Relaxed structures: F-43m ZnSe(110) on R-3m KErS2(10-14)

3 cells of ZnSe(110) on 2 of KErS2(10-14), with [1-10] along [1-210]; the film is strained by +1.5% and −0.3% in the plane and −0.5% along its normal. The learned potential PET-MAD placed the film on the substrate, for up to three pairs of terminations. DFT then relaxed up to 6 Å on each side of the interface, with the rest of the substrate held and the rest of the film rigid, and the same atoms of each slab alone.

The interface (14 Er, 14 K, 28 S, 30 Se and 30 Zn atoms), relaxed in r2SCAN+rVV10:
116
Lattice="3.9795 0 0 0 17.1939 0 0 0 51.84" pbc="T T F"
K 0.006 6.032 6.636
S 1.993 8.497 6.633
K 0.006 14.629 6.636
S 1.993 17.093 6.633
Er 0 1.643 7.025
S 1.992 3.563 6.99
Er 0 10.24 7.025
S 1.992 12.16 6.99
S 0.001 1.759 9.674
Er 1.989 3.681 9.742
K 1.992 7.913 9.744
S 0.001 10.355 9.674
Er 1.989 12.278 9.742
K 1.992 16.509 9.744
S 0 5.531 9.92
S 0 14.128 9.92
S 1.99 3.672 12.524
S 1.99 12.269 12.524
K 0 1.228 12.71
Er 0 5.527 12.71
K 0 9.825 12.71
Er 0 14.124 12.71
S 1.99 7.382 12.897
S 1.99 15.979 12.897
S 0 5.514 15.437
S 0 14.111 15.437
K 1.99 3.071 15.623
Er 1.99 7.369 15.623
K 1.99 11.668 15.623
Er 1.99 15.966 15.623
S 0 0.627 15.809
S 0 9.224 15.809
S 1.99 7.356 18.35
S 1.99 15.953 18.35
Er 0 0.614 18.536
K 0 4.913 18.536
Er 0 9.211 18.536
K 0 13.51 18.536
S 1.99 2.469 18.722
S 1.99 11.066 18.722
S 0.004 0.606 21.227
S 0.003 9.216 21.3
Er 1.994 2.415 21.413
K 1.994 6.722 21.489
Er 1.994 11.09 21.5
K 1.994 15.459 21.508
S 0.005 4.333 21.677
S 0.005 12.951 21.678
S 1.999 2.253 24.029
K 0.003 8.495 24.314
S 1.997 11.162 24.272
Er 0.009 4.014 24.352
Er 0.008 13.014 24.374
S 1.999 14.947 24.561
K 0.009 0.162 24.991
S 1.999 5.749 25.049
Zn 2.002 15.027 26.964
Se 0.013 2.997 27.091
Zn 2.002 4.466 27.07
Se 0.013 13.706 27.242
Se 0.021 8.502 27.302
Zn 2.011 9.679 27.769
Se 2.009 16.982 28.759
Zn 0.019 1.314 28.92
Se 2.009 5.652 29.207
Zn 0.019 7.022 29.229
Se 2.008 11.365 29.406
Zn 0.018 12.733 29.412
Se 0.021 2.646 31.046
Zn 2.009 15.771 30.987
Zn 2.011 4.112 31.123
Se 0.019 8.456 31.201
Se 0.02 14.329 31.198
Zn 2.009 9.819 31.26
Zn 0.02 1.302 33.124
Se 2.01 5.601 33.124
Zn 0.02 7.034 33.124
Se 2.01 11.332 33.124
Zn 0.02 12.765 33.124
Se 2.01 17.063 33.124
Se 0.02 2.735 35.109
Zn 2.01 4.168 35.109
Se 0.02 8.466 35.109
Zn 2.01 9.899 35.109
Se 0.02 14.198 35.109
Zn 2.01 15.631 35.109
Zn 0.02 1.302 37.094
Se 2.01 5.601 37.094
Zn 0.02 7.034 37.094
Se 2.01 11.332 37.094
Zn 0.02 12.765 37.094
Se 2.01 17.063 37.094
Se 0.02 2.735 39.079
Zn 2.01 4.168 39.079
Se 0.02 8.466 39.079
Zn 2.01 9.899 39.079
Se 0.02 14.198 39.079
Zn 2.01 15.631 39.079
Zn 0.022 1.291 41.037
Zn 0.022 7.022 41.037
Zn 0.022 12.754 41.037
Se 2.01 5.584 41.08
Se 2.01 11.315 41.08
Se 2.01 17.046 41.08
Se 0.02 2.737 43.029
Se 0.02 8.469 43.029
Se 0.02 14.2 43.029
Zn 2.012 4.175 43.121
Zn 2.012 9.906 43.121
Zn 2.012 15.637 43.121
Zn 0.017 0.886 44.542
Zn 0.017 6.618 44.542
Zn 0.017 12.349 44.542
Se 2.008 5.481 45.172
Se 2.008 11.212 45.172
Se 2.008 16.944 45.172

The strained slab of F-43m ZnSe(110) alone (30 Se and 30 Zn atoms), relaxed in r2SCAN+rVV10:
60
Lattice="3.9795 0 0 0 17.1939 0 0 0 32" pbc="T T F"
Se 0.023 2.633 6.93
Se 0.024 8.364 6.929
Se 0.024 14.096 6.929
Zn 2.012 3.769 7.561
Zn 2.012 9.5 7.56
Zn 2.012 15.231 7.56
Zn 0.028 1.326 8.981
Zn 0.027 7.059 8.98
Zn 0.028 12.789 8.98
Se 2.015 5.621 9.075
Se 2.016 11.351 9.074
Se 2.015 17.083 9.074
Se 0.026 2.735 11.023
Se 0.025 8.467 11.023
Se 0.026 14.197 11.023
Zn 2.017 4.174 11.065
Zn 2.017 9.905 11.065
Zn 2.018 15.636 11.065
Zn 0.025 1.322 13.023
Se 2.015 5.62 13.023
Zn 0.025 7.053 13.023
Se 2.015 11.352 13.023
Zn 0.025 12.784 13.023
Se 2.015 17.083 13.023
Se 0.025 2.755 15.008
Zn 2.015 4.188 15.008
Se 0.025 8.486 15.008
Zn 2.015 9.919 15.008
Se 0.025 14.217 15.008
Zn 2.015 15.65 15.008
Zn 0.025 1.322 16.993
Se 2.015 5.62 16.993
Zn 0.025 7.053 16.993
Se 2.015 11.352 16.993
Zn 0.025 12.784 16.993
Se 2.015 17.083 16.993
Se 0.025 2.755 18.978
Zn 2.015 4.188 18.978
Se 0.025 8.486 18.978
Zn 2.015 9.919 18.978
Se 0.025 14.217 18.978
Zn 2.015 15.65 18.978
Zn 0.028 1.311 20.936
Zn 0.028 7.042 20.936
Zn 0.028 12.773 20.936
Se 2.016 5.603 20.979
Se 2.016 11.335 20.979
Se 2.016 17.066 20.979
Se 0.026 2.757 22.928
Se 0.026 8.488 22.928
Se 0.026 14.22 22.928
Zn 2.018 4.194 23.02
Zn 2.018 9.926 23.02
Zn 2.018 15.657 23.02
Zn 0.023 0.906 24.441
Zn 0.023 6.637 24.441
Zn 0.023 12.369 24.441
Se 2.014 5.501 25.071
Se 2.014 11.232 25.071
Se 2.014 16.963 25.071
